Relaxed point defects in La2Ti2O7 (P21)

Each is one defect in a periodic cell, named by the atoms that it adds and removes. Nearby atoms may have rearranged, and its site needn't be the most stable one. Unless it was free, the lattice is the bulk crystal's, which may come from another functional.

Fe in place of one Ti atom (FeLa16O56Ti15, charge +4, atomic moments summing to 3.7 μB), relaxed in r2SCAN:
88
Lattice="7.784 -5.5638 -0.0024 7.784 5.5638 -0.0024 -1.9456 0 12.9324" pbc="T T T"
O 2.978 -1.36 0.78
O 10.696 -1.472 0.859
O 6.784 -1.318 0.908
O 6.781 4.301 0.907
La 1.005 -0.012 1.053
La 8.724 0.046 1.072
O 6.961 -3.983 1.153
La 12.658 0.154 1.242
O 6.768 1.628 1.215
La 4.874 0.01 1.287
O 10.614 1.484 1.268
O 2.872 1.696 1.675
Ti 10.705 2.972 2.242
Ti 6.771 -2.575 2.308
Ti 6.932 3.096 2.342
O 4.888 -2.684 2.415
Fe 10.614 -2.262 2.446
O 4.754 3.204 2.491
O 8.769 3.395 2.506
O 8.846 -2.026 2.607
O 11.01 -0.728 3.435
O 6.489 -0.764 3.531
O 3.274 -0.701 3.468
O 6.49 4.775 3.546
O 6.958 -3.461 4.021
O 6.881 2.122 4.031
O 10.603 2.143 4.041
O 2.818 2.186 3.985
Ti 6.803 -5.178 4.925
Ti 2.945 0.364 4.893
Ti 6.784 0.386 4.904
La 4.874 -2.333 5
O 8.763 0.233 5.049
Ti 10.705 0.456 4.989
O 0.976 0.203 5.074
La 4.881 3.212 5.105
La 8.737 -2.334 5.225
O 4.861 0.79 5.246
O 12.642 0.773 5.212
La 8.754 3.19 5.201
O 3.135 -1.02 6.207
O 6.601 -1.023 6.245
O 10.904 -1.015 6.221
O 6.591 4.558 6.269
O 2.706 1.808 6.601
O 7.013 -3.804 6.657
O 10.491 1.716 6.651
O 7.019 1.766 6.675
O 8.769 3.586 7.636
O 8.749 -1.975 7.691
La 4.861 0.433 7.726
La 12.659 0.442 7.734
O 4.846 -2.565 7.821
O 4.872 3.007 7.827
La 0.976 0.494 7.867
La 8.743 0.457 7.946
Ti 2.888 -2.376 8.019
Ti 6.807 -2.361 7.999
Ti 10.695 -2.35 8.005
Ti 6.847 3.178 8.004
O 6.661 -0.657 8.894
O 10.837 -0.651 8.886
O 2.989 -0.647 8.888
O 6.757 4.924 8.896
O 7.157 -3.502 9.383
O 2.561 2.058 9.371
O 7.18 2.058 9.391
O 10.349 2.073 9.397
O 4.852 0.716 10.415
O 12.653 0.692 10.418
O 0.98 0.024 10.505
O 8.756 0.09 10.455
Ti -1.088 0.256 10.629
Ti 6.794 0.311 10.641
Ti 3.031 0.246 10.67
Ti 10.694 0.283 10.674
La 8.758 -2.494 11.275
La 8.768 2.985 11.534
O 3.096 -1.22 11.709
O 10.776 -1.177 11.741
O 6.715 -1.149 11.749
O 6.65 4.379 11.743
La 4.904 -2.766 11.865
La 4.801 2.808 11.913
O 7.072 -4.096 12.036
O 2.666 1.439 12.095
O 6.874 1.524 12.058
O 10.626 1.497 12.104

Fe in place of one Ti atom (FeLa16O56Ti15, charge -1, atomic moments summing to 4.8 μB), loosely relaxed in r2SCAN:
88
Lattice="7.784 -5.5638 -0.0024 7.784 5.5638 -0.0024 -1.9456 0 12.9324" pbc="T T T"
O 3.035 -1.352 0.784
O 10.812 -1.354 0.78
O 6.694 -1.283 0.901
O 6.687 4.279 0.902
La 0.998 -0.041 1.023
La 8.783 -0.032 1.03
O 6.94 -3.966 1.195
O 6.946 1.604 1.189
O 10.555 1.502 1.349
La 4.839 0.239 1.43
La 12.622 0.234 1.443
O 2.772 1.498 1.357
Ti 6.853 -2.502 2.309
Ti 10.697 -2.532 2.255
Ti 10.705 3.033 2.257
Ti 6.849 3.063 2.312
O 4.859 -2.734 2.482
O 8.754 -2.071 2.523
O 4.859 2.826 2.481
O 8.755 3.493 2.525
O 3.306 -0.663 3.494
O 6.424 -0.696 3.517
O 11.091 -0.661 3.488
O 6.428 4.869 3.536
O 6.945 -3.414 4.058
O 2.783 2.178 4.085
O 6.946 2.151 4.06
O 10.573 2.177 4.078
Ti 2.941 0.428 4.908
Ti 6.804 0.409 4.923
Ti 10.72 0.424 4.903
Ti 6.804 -5.141 4.951
La 4.861 -2.305 4.986
O 0.976 0.204 5.048
O 8.758 0.195 5.042
La 4.857 3.262 4.977
La 8.757 -2.347 5.243
La 8.77 3.23 5.217
O 4.866 0.844 5.254
O 12.64 0.845 5.256
O 3.145 -1.017 6.205
O 6.576 -0.998 6.214
O 10.943 -1.009 6.204
O 6.572 4.535 6.228
O 7.044 -3.849 6.664
O 2.692 1.754 6.708
O 7.063 1.758 6.681
O 10.434 1.763 6.704
O 8.803 -1.95 7.66
La 4.866 0.43 7.721
La 12.658 0.483 7.722
O 8.744 3.645 7.659
O 4.813 -2.582 7.826
O 4.874 2.969 7.83
Ti 2.904 -2.359 8.023
Fe 6.826 -2.376 8.02
Ti 10.687 -2.356 8.02
La 0.962 0.51 7.973
La 8.761 0.452 7.951
Ti 6.83 3.198 7.996
O 10.861 -0.614 8.849
O 3.053 -0.612 8.852
O 6.673 -0.618 8.875
O 6.656 4.907 8.876
O 7.225 -3.562 9.446
O 2.558 2.113 9.441
O 7.193 2.082 9.393
O 10.311 2.11 9.43
O 8.768 0.031 10.442
O 4.869 0.712 10.409
O 12.648 0.724 10.408
O 0.994 0.019 10.462
Ti -1.014 0.322 10.612
Ti 6.767 0.264 10.607
Ti 2.921 0.249 10.677
Ti 10.698 0.253 10.672
La 8.776 -2.549 11.441
La 8.773 3.042 11.467
O 3.075 -1.272 11.603
O 10.849 -1.273 11.588
O 6.676 -1.188 11.736
O 6.681 4.387 11.734
La 4.839 -2.815 11.894
La 4.852 2.763 11.876
O 6.939 1.498 12.022
O 6.934 -4.063 12.056
O 2.809 1.439 12.147
O 10.585 1.434 12.147

Fe in place of one Ti atom (FeLa16O56Ti15, charge +1, atomic moments summing to 2.9 μB), loosely relaxed in r2SCAN:
88
Lattice="7.784 -5.5638 -0.0024 7.784 5.5638 -0.0024 -1.9456 0 12.9324" pbc="T T T"
O 3.043 -1.296 0.806
O 10.812 -1.418 0.88
O 6.695 -1.269 0.919
O 6.71 4.292 0.904
La 0.994 -0.008 1.04
La 8.778 -0.028 1.07
O 6.946 -3.963 1.186
O 6.93 1.617 1.216
O 10.58 1.534 1.279
La 12.637 0.199 1.421
O 2.727 1.63 1.447
La 4.846 0.288 1.482
Ti 10.736 3.035 2.234
Ti 6.822 -2.512 2.299
Fe 10.699 -2.481 2.337
Ti 6.921 3.092 2.322
O 4.877 -2.743 2.475
O 8.826 -2.08 2.527
O 4.752 2.835 2.471
O 8.756 3.484 2.519
O 3.314 -0.662 3.484
O 6.465 -0.715 3.544
O 11.024 -0.723 3.473
O 6.422 4.845 3.513
O 6.953 -3.422 4.046
O 2.787 2.192 4.029
O 6.905 2.158 4.042
O 10.578 2.168 4.045
Ti 6.806 -5.159 4.918
Ti 2.937 0.408 4.906
Ti 6.785 0.421 4.937
Ti 10.71 0.428 4.9
La 4.863 -2.324 4.995
O 0.97 0.199 5.036
La 4.848 3.261 4.984
O 8.752 0.24 5.05
La 8.755 -2.317 5.191
O 12.636 0.813 5.226
La 8.769 3.206 5.227
O 4.86 0.839 5.255
O 3.138 -1.014 6.197
O 6.575 -1.004 6.239
O 10.909 -1.002 6.202
O 6.587 4.553 6.222
O 7.028 -3.803 6.673
O 2.675 1.782 6.654
O 7.05 1.767 6.681
O 10.469 1.767 6.689
O 8.751 -1.949 7.656
La 12.639 0.443 7.722
La 4.859 0.457 7.737
O 8.757 3.613 7.665
O 4.859 -2.574 7.831
O 4.859 2.995 7.822
La 0.975 0.478 7.946
Ti 2.899 -2.363 8.032
Ti 6.825 -2.366 7.992
Ti 10.682 -2.355 8.001
La 8.76 0.472 7.964
Ti 6.825 3.197 7.999
O 3.049 -0.618 8.842
O 10.831 -0.629 8.849
O 6.671 -0.649 8.876
O 6.678 4.924 8.862
O 7.183 -3.478 9.389
O 2.55 2.104 9.406
O 7.162 2.074 9.387
O 10.34 2.096 9.424
O 0.978 0.067 10.438
O 4.858 0.687 10.415
O 12.655 0.686 10.405
O 8.761 0.075 10.451
Ti -0.999 0.246 10.632
Ti 6.777 0.264 10.64
Ti 2.926 0.22 10.682
Ti 10.719 0.23 10.68
La 8.78 -2.583 11.44
La 8.785 2.982 11.538
O 3.062 -1.308 11.583
O 10.815 -1.284 11.627
O 6.688 4.36 11.746
O 6.709 -1.193 11.76
La 4.867 -2.819 11.88
La 4.828 2.747 11.895
O 6.956 -4.089 12.038
O 6.906 1.483 12.042
O 10.616 1.421 12.144
O 2.787 1.413 12.16

Fe in place of one Ti atom (FeLa16O56Ti15, charge +3, atomic moments summing to 1 μB), loosely relaxed in r2SCAN:
88
Lattice="7.784 -5.5638 -0.0024 7.784 5.5638 -0.0024 -1.9456 0 12.9324" pbc="T T T"
O 2.967 -1.277 0.798
O 10.849 -1.44 0.94
O 6.787 -1.301 0.924
O 6.713 4.265 0.93
La 0.917 -0.022 1.041
La 8.788 0.03 0.996
O 6.877 -3.979 1.132
La 12.639 0.209 1.214
O 6.906 1.578 1.178
La 4.922 0.072 1.281
O 10.594 1.537 1.27
O 9.552 -3.395 1.873
Ti 10.65 3.028 2.245
Ti 6.669 -2.579 2.304
Ti 6.9 3.027 2.323
O 4.844 -2.652 2.418
O 4.745 2.681 2.391
O 8.894 -2.266 2.481
Fe 10.896 -2.265 2.513
O 8.747 3.438 2.509
O 11.199 -0.749 3.449
O 3.286 -0.612 3.419
O 6.592 -0.81 3.535
O 6.445 4.74 3.566
O 6.945 -3.465 4.002
O 6.931 2.093 4.022
O 10.61 2.164 4.03
O 2.888 2.286 4.115
Ti 6.813 -5.186 4.905
Ti 2.961 0.419 4.867
Ti 6.828 0.37 4.912
La 4.877 -2.324 5.021
O 0.997 0.239 5.012
O 8.802 0.183 5.017
Ti 10.72 0.479 5.054
La 4.929 3.219 5.091
O 4.894 0.764 5.232
O 12.67 0.797 5.248
La 8.768 3.231 5.202
La 8.765 -2.383 5.267
O 3.124 -1.035 6.166
O 10.926 -1.031 6.216
O 6.633 -1.023 6.255
O 6.651 4.561 6.266
O 10.488 1.692 6.614
O 7.061 1.765 6.65
O 7.075 -3.793 6.654
O 2.71 1.762 6.696
O 8.775 -1.959 7.7
La 4.874 0.441 7.722
O 8.795 3.568 7.659
O 4.871 -2.58 7.758
La 12.684 0.448 7.771
O 4.886 2.987 7.805
La 0.99 0.45 7.935
Ti 6.837 -2.366 7.987
Ti 10.704 -2.368 8.025
Ti 2.922 -2.341 8.019
La 8.76 0.472 7.972
Ti 6.846 3.19 7.996
O 3.082 -0.667 8.869
O 6.664 -0.671 8.893
O 10.867 -0.648 8.877
O 6.702 4.893 8.881
O 7.173 -3.505 9.377
O 7.173 2.044 9.373
O 2.574 2.092 9.442
O 10.399 2.069 9.372
O 0.994 -0.008 10.422
O 8.775 0.072 10.434
O 4.85 0.713 10.438
O 12.681 0.714 10.415
Ti -0.981 0.276 10.641
Ti 6.764 0.329 10.617
Ti 2.907 0.261 10.703
Ti 10.725 0.293 10.661
La 8.783 -2.483 11.325
La 8.77 3.057 11.505
O 3.071 -1.197 11.74
O 10.803 -1.164 11.73
La 4.902 -2.768 11.838
O 6.738 -1.139 11.759
O 6.663 4.393 11.759
La 4.807 2.801 11.873
O 7.029 -4.067 12.041
O 6.907 1.531 12.031
O 10.609 1.525 12.087
O 2.712 1.456 12.173

Fe in place of one Ti atom (FeLa16O56Ti15, charge -3, atomic moments summing to 3.1 μB), loosely relaxed in r2SCAN:
88
Lattice="7.784 -5.5638 -0.0024 7.784 5.5638 -0.0024 -1.9456 0 12.9324" pbc="T T T"
O 3.054 -1.336 0.777
O 10.814 -1.337 0.771
O 6.68 -1.264 0.894
O 6.673 4.315 0.895
La 0.986 -0.037 1.002
La 8.774 -0.004 1.01
O 6.949 -3.94 1.191
O 6.944 1.621 1.198
O 2.754 1.497 1.376
O 10.55 1.505 1.37
La 4.843 0.274 1.468
La 12.633 0.254 1.49
Ti 6.854 -2.471 2.319
Ti 10.698 -2.519 2.26
Ti 10.692 3.051 2.269
Ti 6.842 3.099 2.35
O 4.868 -2.763 2.481
O 8.748 -2.036 2.519
O 4.843 2.805 2.457
O 8.773 3.522 2.507
O 3.33 -0.671 3.486
O 6.409 -0.711 3.505
O 11.102 -0.674 3.477
O 6.399 4.846 3.533
O 6.959 -3.423 4.044
O 6.957 2.154 4.047
O 2.767 2.177 4.079
O 10.579 2.183 4.077
Ti 2.94 0.423 4.922
Ti 6.809 0.405 4.942
Ti 10.713 0.409 4.916
Ti 6.816 -5.137 4.983
La 4.865 -2.297 4.963
O 0.972 0.158 5.015
O 8.781 0.171 5.036
La 4.864 3.242 4.969
La 8.751 -2.34 5.239
La 8.767 3.21 5.221
O 4.852 0.803 5.271
O 12.645 0.853 5.262
O 3.116 -1.065 6.204
O 6.598 -1.075 6.239
O 10.973 -1.049 6.212
O 6.566 4.481 6.217
O 7.056 -3.954 6.615
O 2.697 1.709 6.696
O 7.077 1.707 6.688
O 10.399 1.724 6.706
O 8.862 -1.972 7.66
La 4.864 0.386 7.72
La 12.678 0.537 7.711
O 8.719 3.652 7.652
O 4.747 -2.583 7.828
O 4.892 2.908 7.808
Ti 2.892 -2.364 8.009
Ti 10.695 -2.35 8.007
Fe 6.818 -2.346 7.957
La 8.749 0.424 7.975
La 0.963 0.525 7.981
Ti 6.82 3.196 7.99
O 10.897 -0.617 8.849
O 3.035 -0.609 8.854
O 6.661 -0.56 8.911
O 6.626 4.892 8.878
O 2.563 2.105 9.445
O 7.206 2.096 9.408
O 10.284 2.094 9.431
O 7.242 -3.614 9.458
O 4.854 0.742 10.431
O 12.642 0.762 10.415
O 0.994 -0.007 10.467
O 8.775 0.01 10.456
Ti 6.766 0.289 10.596
Ti -0.997 0.389 10.58
Ti 2.931 0.274 10.674
Ti 10.706 0.275 10.669
La 8.771 -2.512 11.429
La 8.757 3.08 11.453
O 3.089 -1.268 11.578
O 10.861 -1.27 11.562
O 6.671 -1.171 11.736
O 6.683 4.413 11.739
La 4.846 -2.796 11.912
La 4.874 2.783 11.92
O 6.954 1.53 12.033
O 6.946 -4.04 12.061
O 10.584 1.444 12.151
O 2.785 1.455 12.152

Ta in place of one Ti atom (La16O56TaTi15, charge +1), loosely relaxed in r2SCAN:
88
Lattice="7.784 -5.5638 -0.0024 7.784 5.5638 -0.0024 -1.9456 0 12.9324" pbc="T T T"
O 3.009 -1.367 0.791
O 10.811 -1.331 0.753
O 6.717 -1.293 0.896
O 6.679 4.273 0.906
La 0.975 -0.056 1.014
La 8.748 0.021 1.007
O 6.949 -3.967 1.179
O 6.913 1.598 1.178
O 10.56 1.495 1.341
La 4.838 0.169 1.36
La 12.642 0.284 1.369
O 2.762 1.464 1.354
Ti 6.797 -2.518 2.3
Ta 10.693 -2.503 2.276
Ti 10.67 3.019 2.26
Ti 6.851 3.053 2.306
O 4.871 -2.737 2.46
O 8.771 -2.06 2.534
O 4.858 2.826 2.498
O 8.751 3.465 2.519
O 3.29 -0.691 3.511
O 6.432 -0.718 3.528
O 11.069 -0.714 3.488
O 6.45 4.841 3.54
O 6.955 -3.428 4.048
O 6.941 2.132 4.054
O 10.581 2.146 4.074
O 2.782 2.172 4.099
Ti 6.803 -5.159 4.919
Ti 2.938 0.394 4.927
Ti 6.789 0.404 4.917
Ti 10.718 0.412 4.925
La 4.862 -2.322 4.984
La 4.892 3.244 5.043
O 0.976 0.201 5.074
O 8.759 0.206 5.069
O 12.646 0.817 5.249
La 8.762 3.208 5.205
La 8.742 -2.34 5.262
O 4.861 0.828 5.267
O 3.145 -1.024 6.222
O 6.585 -1.02 6.238
O 10.924 -1.023 6.219
O 6.59 4.553 6.247
O 7.041 -3.791 6.687
O 2.685 1.763 6.724
O 7.033 1.773 6.682
O 10.479 1.758 6.7
O 8.753 -1.939 7.687
La 4.855 0.448 7.735
La 12.646 0.448 7.729
O 8.76 3.61 7.666
O 4.863 2.997 7.845
O 4.864 -2.572 7.852
Ti 2.905 -2.358 8.027
Ti 6.821 -2.364 8.005
Ti 10.687 -2.359 8.024
La 0.978 0.476 7.958
La 8.763 0.483 7.955
Ti 6.832 3.2 8.005
O 3.049 -0.624 8.863
O 6.672 -0.64 8.874
O 10.835 -0.613 8.852
O 6.679 4.921 8.873
O 7.184 -3.479 9.4
O 2.547 2.117 9.441
O 7.179 2.077 9.393
O 10.336 2.116 9.433
O 0.976 0.047 10.443
O 8.761 0.064 10.44
O 4.86 0.71 10.402
O 12.653 0.715 10.394
Ti -0.997 0.276 10.634
Ti 6.784 0.289 10.624
Ti 2.93 0.254 10.684
Ti 10.723 0.26 10.666
La 8.787 -2.537 11.395
La 8.79 3.016 11.488
O 10.84 -1.256 11.599
O 3.06 -1.246 11.647
O 6.69 -1.174 11.732
O 6.678 4.376 11.736
La 4.859 -2.795 11.863
La 4.826 2.767 11.873
O 6.943 -4.059 12.024
O 6.92 1.513 12.026
O 2.79 1.455 12.138
O 10.608 1.457 12.134

Ru in place of one Ti atom (La16O56RuTi15, charge -2), loosely relaxed in r2SCAN:
88
Lattice="7.784 -5.5638 -0.0024 7.784 5.5638 -0.0024 -1.9456 0 12.9324" pbc="T T T"
O 3.037 -1.353 0.792
O 10.817 -1.352 0.785
O 6.685 -1.27 0.904
O 6.677 4.29 0.905
La 0.98 -0.024 0.997
La 8.769 -0.014 1.008
O 6.939 -3.951 1.186
O 6.944 1.622 1.185
La 4.846 0.263 1.445
O 2.761 1.482 1.389
O 10.55 1.49 1.389
La 12.635 0.255 1.472
Ti 6.849 -2.492 2.313
Ti 10.686 -2.533 2.26
Ti 10.69 3.04 2.268
Ti 6.836 3.083 2.319
O 4.863 -2.766 2.482
O 8.757 -2.057 2.528
O 4.853 2.793 2.478
O 8.759 3.499 2.524
O 3.333 -0.68 3.5
O 6.414 -0.715 3.526
O 11.094 -0.679 3.497
O 6.393 4.839 3.537
O 6.95 -3.429 4.047
O 6.952 2.131 4.049
O 2.773 2.164 4.09
O 10.58 2.168 4.09
Ti 2.931 0.413 4.923
Ti 6.794 0.415 4.939
Ti 10.721 0.409 4.924
Ti 6.811 -5.153 4.977
La 4.855 -2.308 4.955
O 0.983 0.153 5.007
O 8.768 0.185 5.031
La 4.853 3.253 4.977
La 8.758 -2.35 5.232
La 8.763 3.204 5.231
O 4.868 0.823 5.261
O 12.632 0.829 5.269
O 3.13 -1.051 6.201
O 10.929 -1.052 6.205
O 6.599 -1.019 6.203
O 6.585 4.465 6.212
O 7.056 -4.006 6.607
O 2.698 1.708 6.7
O 7.08 1.711 6.673
O 10.42 1.732 6.709
O 8.856 -1.981 7.673
La 4.862 0.412 7.738
O 8.732 3.642 7.664
Ru 6.821 -2.321 7.817
La 12.703 0.554 7.759
O 4.885 2.919 7.806
O 4.756 -2.559 7.87
Ti 2.904 -2.358 8.012
Ti 10.707 -2.348 8.007
La 8.767 0.438 7.973
La 0.967 0.517 7.994
Ti 6.83 3.201 7.98
O 10.898 -0.614 8.848
O 3.033 -0.6 8.863
O 6.665 -0.588 8.922
O 6.625 4.854 8.898
O 7.168 -3.646 9.41
O 2.573 2.116 9.446
O 7.197 2.064 9.386
O 10.286 2.096 9.44
O 4.857 0.751 10.419
O 12.631 0.758 10.431
O 0.993 0.027 10.473
O 8.776 0.007 10.453
Ti 6.777 0.303 10.59
Ti -0.975 0.417 10.577
Ti 2.935 0.291 10.683
Ti 10.715 0.295 10.678
La 8.778 -2.485 11.416
La 8.753 3.091 11.432
O 3.08 -1.243 11.604
O 10.856 -1.249 11.585
O 6.677 -1.156 11.74
O 6.686 4.427 11.747
La 4.846 -2.784 11.906
La 4.879 2.803 11.879
O 6.961 1.533 12.034
O 6.956 -4.019 12.062
O 2.793 1.474 12.153
O 10.572 1.464 12.154

Ru in place of one Ti atom (La16O56RuTi15, atomic moments summing to 1.9 μB), loosely relaxed in r2SCAN:
88
Lattice="7.784 -5.5638 -0.0024 7.784 5.5638 -0.0024 -1.9456 0 12.9324" pbc="T T T"
O 3.014 -1.335 0.791
O 10.806 -1.332 0.774
O 6.683 -1.273 0.89
O 6.701 4.281 0.894
La 8.765 -0.025 1.05
La 0.986 -0.016 1.068
O 6.92 -3.958 1.188
O 6.937 1.6 1.184
O 2.775 1.518 1.322
O 10.56 1.507 1.321
La 12.622 0.209 1.43
La 4.827 0.23 1.455
Ti 10.681 3.02 2.24
Ti 6.829 -2.494 2.295
Ti 10.682 -2.534 2.254
Ti 6.835 3.059 2.3
O 4.845 -2.671 2.479
O 8.74 -2.058 2.504
O 4.87 2.842 2.461
O 8.765 3.504 2.53
O 6.454 -0.682 3.54
O 3.295 -0.607 3.519
O 11.078 -0.649 3.481
O 6.423 4.865 3.527
O 2.777 2.246 4.047
O 6.92 -3.406 4.05
O 6.964 2.152 4.055
O 10.574 2.176 4.071
Ti 6.793 -5.142 4.926
Ti 6.817 0.432 4.94
Ti 10.731 0.431 4.905
La 4.859 -2.27 4.961
Ru 2.945 0.48 5.009
La 4.868 3.269 4.957
O 0.918 0.215 5.061
O 8.77 0.203 5.073
La 8.744 -2.319 5.169
La 8.784 3.264 5.192
O 4.917 0.844 5.298
O 12.635 0.855 5.26
O 6.614 -1.035 6.249
O 10.937 -1.035 6.21
O 6.56 4.548 6.242
O 3.15 -1.107 6.251
O 7.026 -3.816 6.692
O 2.686 1.689 6.656
O 10.473 1.742 6.721
O 7.057 1.754 6.686
O 8.779 -1.983 7.646
La 12.649 0.448 7.707
O 8.744 3.615 7.677
La 4.876 0.424 7.752
O 4.855 2.963 7.822
O 4.87 -2.583 7.88
La 8.76 0.463 7.942
Ti 2.897 -2.371 8.019
Ti 6.825 -2.378 7.989
Ti 10.693 -2.345 8.016
La 0.954 0.474 7.986
Ti 6.828 3.189 7.989
O 10.842 -0.651 8.849
O 6.692 -0.657 8.873
O 3.041 -0.625 8.854
O 6.663 4.908 8.878
O 7.194 -3.494 9.389
O 2.566 2.088 9.398
O 7.168 2.065 9.383
O 10.32 2.091 9.426
O 8.765 0.032 10.44
O 4.87 0.687 10.401
O 12.644 0.705 10.398
O 0.975 0.043 10.454
Ti -1.008 0.273 10.636
Ti 6.796 0.263 10.63
Ti 2.937 0.24 10.674
Ti 10.715 0.248 10.681
La 8.787 -2.557 11.514
La 8.785 3.015 11.499
O 3.057 -1.286 11.591
O 10.85 -1.281 11.595
O 6.687 -1.193 11.745
O 6.686 4.376 11.744
La 4.844 -2.808 11.887
La 4.853 2.75 11.887
O 6.92 -4.071 12.033
O 6.934 1.49 12.023
O 2.818 1.431 12.137
O 10.593 1.428 12.139

Ru in place of one Ti atom (La16O56RuTi15, charge +2, atomic moments summing to 1.9 μB), loosely relaxed in r2SCAN:
88
Lattice="7.784 -5.5638 -0.0024 7.784 5.5638 -0.0024 -1.9456 0 12.9324" pbc="T T T"
O 3.011 -1.326 0.804
O 10.83 -1.359 0.85
O 6.704 -1.274 0.903
O 6.679 4.279 0.905
La 0.945 -0.053 1.028
La 8.738 0.024 1.042
O 6.952 -3.952 1.171
O 6.916 1.606 1.179
O 10.577 1.51 1.31
La 4.863 0.206 1.407
La 12.678 0.296 1.39
O 2.72 1.562 1.487
Ti 10.683 3.027 2.248
Ti 6.781 -2.508 2.3
Ru 10.7 -2.451 2.341
Ti 6.876 3.064 2.312
O 4.874 -2.741 2.455
O 8.792 -2.04 2.514
O 4.828 2.776 2.464
O 8.748 3.453 2.507
O 11.047 -0.757 3.478
O 3.294 -0.651 3.486
O 6.449 -0.73 3.54
O 6.438 4.822 3.533
O 6.956 -3.432 4.035
O 6.926 2.133 4.043
O 10.587 2.149 4.056
O 2.789 2.21 4.07
Ti 6.805 -5.162 4.915
Ti 2.936 0.396 4.938
Ti 6.782 0.407 4.929
Ti 10.708 0.43 4.948
La 4.866 -2.332 4.995
La 4.889 3.254 5.028
O 0.977 0.206 5.051
O 8.76 0.223 5.056
La 8.738 -2.323 5.234
O 12.642 0.799 5.232
La 8.762 3.199 5.215
O 4.863 0.833 5.265
O 3.138 -1.024 6.198
O 6.589 -1.018 6.243
O 10.908 -1.023 6.209
O 6.603 4.552 6.241
O 7.038 -3.794 6.67
O 10.481 1.735 6.674
O 2.679 1.765 6.682
O 7.038 1.772 6.673
O 8.753 -1.948 7.68
La 12.653 0.447 7.737
O 8.767 3.594 7.665
O 4.861 -2.577 7.824
La 4.867 0.454 7.75
O 4.863 2.998 7.818
Ti 2.904 -2.362 8.031
Ti 6.818 -2.362 7.994
Ti 10.69 -2.356 8.001
La 0.973 0.464 7.951
La 8.753 0.481 7.964
Ti 6.833 3.197 8.006
O 6.668 -0.657 8.89
O 3.054 -0.636 8.854
O 10.839 -0.63 8.855
O 6.68 4.915 8.877
O 7.179 -3.485 9.391
O 2.555 2.102 9.414
O 7.159 2.065 9.387
O 10.354 2.098 9.421
O 0.979 0.04 10.435
O 8.763 0.076 10.442
O 4.851 0.698 10.423
O 12.664 0.7 10.413
Ti -0.991 0.262 10.641
Ti 6.777 0.294 10.639
Ti 2.922 0.238 10.692
Ti 10.723 0.261 10.674
La 8.771 -2.54 11.281
La 8.783 3.011 11.504
O 3.059 -1.266 11.639
O 10.803 -1.255 11.624
O 6.72 -1.169 11.761
O 6.679 4.375 11.753
La 4.886 -2.791 11.862
La 4.817 2.767 11.873
O 6.998 -4.072 12.048
O 6.911 1.511 12.039
O 2.744 1.449 12.149
O 10.62 1.457 12.136

Ru in place of one Ti atom (La16O56RuTi15, charge +4), loosely relaxed in r2SCAN:
88
Lattice="7.784 -5.5638 -0.0024 7.784 5.5638 -0.0024 -1.9456 0 12.9324" pbc="T T T"
O 2.969 -1.359 0.8
O 10.795 -1.408 0.822
O 6.77 -1.29 0.929
O 6.697 4.279 0.93
La 0.951 -0.038 1.029
La 8.72 0.086 1.018
O 6.953 -3.956 1.15
La 4.848 0.105 1.234
La 12.689 0.302 1.238
O 6.859 1.61 1.178
O 10.589 1.473 1.336
O 2.732 1.62 1.528
Ti 6.709 -2.54 2.32
Ti 10.665 3.001 2.262
Ti 6.92 3.06 2.332
O 4.873 -2.736 2.423
Ru 10.731 -2.389 2.371
O 4.77 2.886 2.424
O 8.91 -2.072 2.536
O 8.753 3.418 2.514
O 11.046 -0.824 3.434
O 3.283 -0.688 3.474
O 6.488 -0.805 3.559
O 6.453 4.751 3.572
O 6.99 -3.464 4.003
O 6.888 2.103 4.018
O 10.6 2.144 4.054
O 2.827 2.193 4.057
Ti 6.802 -5.174 4.92
Ti 2.941 0.354 4.919
Ti 6.78 0.38 4.912
La 4.871 -2.344 5.023
O 0.984 0.199 5.039
O 8.769 0.2 5.011
Ti 10.682 0.505 5.081
La 4.903 3.234 5.102
O 12.65 0.765 5.233
La 8.743 3.207 5.21
La 8.751 -2.351 5.268
O 4.861 0.79 5.253
O 3.123 -1.061 6.199
O 10.885 -1.064 6.184
O 6.61 -1.017 6.26
O 6.631 4.546 6.269
O 7.045 -3.8 6.648
O 10.474 1.661 6.64
O 7.035 1.771 6.649
O 2.689 1.75 6.688
O 8.75 -1.967 7.698
O 8.781 3.559 7.668
O 4.854 -2.595 7.772
La 12.675 0.446 7.788
La 4.869 0.452 7.755
O 4.867 3.001 7.793
La 0.971 0.45 7.944
Ti 6.81 -2.362 7.988
Ti 10.691 -2.367 8.005
Ti 2.912 -2.338 8.04
La 8.727 0.471 7.985
Ti 6.836 3.198 8.004
O 3.07 -0.67 8.888
O 6.653 -0.685 8.916
O 10.841 -0.647 8.873
O 6.689 4.89 8.901
O 7.155 -3.509 9.374
O 7.141 2.04 9.375
O 2.566 2.088 9.417
O 10.381 2.082 9.396
O 0.983 0.021 10.428
O 8.761 0.1 10.441
O 4.841 0.721 10.44
O 12.67 0.713 10.426
Ti 6.755 0.337 10.638
Ti -0.99 0.293 10.65
Ti 2.903 0.284 10.702
Ti 10.713 0.316 10.665
La 8.757 -2.473 11.222
La 8.766 3.076 11.478
O 10.777 -1.15 11.72
La 4.905 -2.737 11.843
O 3.06 -1.163 11.763
O 6.729 -1.118 11.778
O 6.666 4.412 11.771
La 4.797 2.828 11.863
O 6.9 1.558 12.044
O 7.024 -4.035 12.052
O 2.708 1.51 12.134
O 10.616 1.542 12.102
